Relaxed surfaces of Ir3Ag3NiPt3 (R-3m)

Miller indices refer to the conventional cell with roughly a = 5.5 Å, c = 34.5 Å. A slab's termination, or an adsorbate's site, needn't be the most stable one. Unless it was free, the lattice is the bulk crystal's, which may come from another functional.

A (0001) slab (12 Ag, 12 Ir, 4 Ni and 12 Pt atoms, net moment 1.8 μB), relaxed in r2SCAN:
40
Lattice="5.5211 0 0 -2.7605 4.7814 0 0 0 34.963" pbc="T T F"
Ag 1.372 0.792 7.14
Ag 4.149 0.792 7.14
Ag 2.761 3.197 7.14
Ir 0 3.188 7.426
Pt 2.761 0.006 9.547
Pt 1.386 2.388 9.547
Pt 4.135 2.388 9.547
Ni 0 0 9.685
Ir 0 1.598 11.762
Ir 2.761 1.594 11.761
Ir -1.377 3.983 11.762
Ir 1.377 3.983 11.762
Ni 0 3.188 13.848
Pt 1.375 0.794 13.97
Pt 4.146 0.794 13.97
Pt 2.761 3.194 13.97
Ir 0 0 16.143
Ag 2.761 0.004 16.322
Ag 1.383 2.389 16.322
Ag 4.138 2.389 16.322
Ag 0 1.59 18.641
Ag -1.383 3.986 18.641
Ag 1.383 3.986 18.641
Ir 2.761 1.594 18.82
Pt 1.386 0.8 20.993
Pt 4.135 0.8 20.993
Pt 2.761 3.181 20.993
Ni 0 3.188 21.115
Ir 0 0 23.202
Ir -1.377 2.393 23.201
Ir 1.377 2.393 23.201
Ir 0 4.777 23.201
Ni 2.761 1.594 25.278
Pt 0 1.588 25.416
Pt -1.386 3.988 25.416
Pt 1.386 3.988 25.416
Ir 0 3.188 27.537
Ag 1.389 0.802 27.823
Ag 4.132 0.802 27.823
Ag 2.761 3.178 27.823
